Relaxed structures: Fm-3m Pt(111) on Fm-3m Cu(111)

3 cells of Pt(111) on 4 of Cu(111), with [11-2] along [10-1]; the film is strained by +4.7% and +4.7% in the plane and −5.3% along its normal. The learned potential PET-MAD placed the film on the substrate, for up to three pairs of terminations. DFT then relaxed up to 6 Å on each side of the interface, with the rest of the substrate held and the rest of the film rigid, and the same atoms of each slab alone.

The interface (Cu24Pt18), relaxed in r2SCAN+rVV10:
42
Lattice="5.0479 0 0 -2.5239 4.3716 0 0 0 38.4" pbc="T T F"
Cu 1.262 0.724 7.624
Cu 3.787 0.724 7.624
Cu 0.001 2.909 7.624
Cu 2.525 2.909 7.624
Cu 0 1.452 9.652
Cu 2.524 1.452 9.652
Cu -1.262 3.638 9.652
Cu 1.262 3.638 9.652
Cu 0.005 0.002 11.684
Cu 2.529 0.002 11.684
Cu -1.257 2.188 11.684
Cu 1.267 2.188 11.684
Cu 1.273 0.723 13.734
Cu 3.796 0.728 13.709
Cu 0.007 2.915 13.736
Cu 2.539 2.916 13.735
Cu -0.006 1.442 15.764
Cu 2.554 1.446 15.764
Cu -1.249 3.64 15.833
Cu 1.273 3.664 15.764
Cu 1.266 2.19 17.665
Cu 2.525 0.01 17.891
Cu -1.249 2.181 17.889
Cu 2.526 4.365 17.894
Pt 3.787 0.722 20.037
Pt -1.252 3.63 20.041
Pt 1.269 2.171 20.082
Pt 0.423 0.714 22.235
Pt 2.966 2.181 22.236
Pt 0.425 3.649 22.235
Pt 2.109 0.723 24.375
Pt -0.411 2.179 24.376
Pt 2.111 3.636 24.375
Pt 3.798 0.731 26.492
Pt 1.274 2.188 26.492
Pt -1.25 3.645 26.492
Pt 0.434 0.733 28.619
Pt 2.958 2.19 28.619
Pt 0.434 3.647 28.619
Pt 2.117 0.736 30.777
Pt -0.407 2.193 30.777
Pt 2.117 3.65 30.777

The strained slab of Fm-3m Pt(111) alone (Pt18), relaxed in r2SCAN+rVV10:
18
Lattice="5.0479 0 0 -2.5239 4.3716 0 0 0 24" pbc="T T F"
Pt 3.781 0.7 6.678
Pt 1.257 2.158 6.678
Pt -1.267 3.615 6.678
Pt 0.422 0.713 8.836
Pt 2.946 2.17 8.836
Pt 0.422 3.627 8.836
Pt 2.108 0.72 10.949
Pt -0.416 2.178 10.949
Pt 2.108 3.635 10.949
Pt 3.79 0.718 13.07
Pt 1.266 2.175 13.07
Pt -1.258 3.632 13.07
Pt 0.425 0.72 15.197
Pt 2.949 2.178 15.197
Pt 0.425 3.635 15.197
Pt 2.109 0.723 17.355
Pt -0.415 2.18 17.355
Pt 2.109 3.637 17.355
